Relaxed crystal structures

Mn3PdO8 (R-3m), relaxed in r2SCAN+U+rVV10:
{"group": "R-3m", "cell": {"a": 5.819, "c": 13.162}, "sites": [["Mn", "9d", 0.5, 0, 0.5], ["Pd", "3b", 0, 0, 0.5], ["O", "6c", 0, 0, 0.2383], ["O", "18h", 0.1604, 0.8396, 0.0937]]}

LaMnO3 (C2/c), relaxed in r2SCAN+U+rVV10:
{"group": "I2/a", "cell": {"a": 5.502, "b": 5.574, "c": 7.807, "beta": 90.58}, "sites": [["La", "4e", 0.25, 0.2435, 0], ["Mn", "4c", 0.75, 0.25, 0.25], ["O", "4e", 0.25, 0.6733, 0], ["O", "8f", 0.0098, 0.0018, 0.2082]]}

Mn3Fe2O6 (C2/m), relaxed in r2SCAN+U+rVV10:
{"group": "C2/m", "cell": {"a": 5.309, "b": 9.147, "c": 5.229, "beta": 109.58}, "sites": [["Mn", "2c", 0, 0, 0.5], ["Mn", "4h", 0, 0.6532, 0.5], ["Fe", "4g", 0, 0.1713, 0], ["O", "4i", 0.2158, 0, 0.2431], ["O", "8j", 0.2654, 0.3161, 0.2416]]}

YMnO3 (Cc), relaxed in r2SCAN+U+rVV10:
{"group": "Ia", "cell": {"a": 5.412, "b": 5.501, "c": 7.657, "beta": 89.5}, "sites": [["Y", "4a", 0.3, 0.2524, 0.025], ["Mn", "4a", 0.76, 0.25, 0.2536], ["O", "4a", 0.2387, 0.6528, 0.0021], ["O", "4a", 0.0378, 0.0454, 0.1949], ["O", "4a", 0.9553, 0.9346, 0.7902]]}

MnScO3 (Cc), relaxed in r2SCAN+U+rVV10:
{"group": "Ia", "cell": {"a": 5.494, "b": 5.311, "c": 7.48, "beta": 84.15}, "sites": [["Sc", "4a", 0.315, 0.2526, 0.033], ["Mn", "4a", 0.7336, 0.2509, 0.2363], ["O", "4a", 0.1957, 0.6164, -0.015], ["O", "4a", 0.013, 0.0635, 0.1469], ["O", "4a", 0.9089, 0.9012, 0.7857]]}

MnFeO3 (P-1), relaxed in r2SCAN+U+rVV10:
{"group": "P-1", "cell": {"a": 5.593, "b": 5.315, "c": 5.387, "alpha": 56.27, "beta": 53.33, "gamma": 56.97}, "sites": [["Fe", "2i", 0.3578, 0.3544, 0.3578], ["Mn", "2i", 0.1483, 0.1555, 0.1472], ["O", "2i", 0.58, 0.9399, 0.2442], ["O", "2i", 0.2584, 0.5326, 0.9506], ["O", "2i", 0.9476, 0.2384, 0.5558]]}

MnFe2O4 (Cmcm), relaxed in r2SCAN+U+rVV10:
{"group": "Cmcm", "cell": {"a": 2.915, "b": 9.712, "c": 9.896}, "sites": [["Mn", "4c", 0, 0.3813, 0.25], ["Fe", "8f", 0, 0.1309, 0.075], ["O", "4c", 0, 0.0378, 0.25], ["O", "4b", 0, 0.5, 0], ["O", "8f", 0, 0.2308, 0.6128]]}
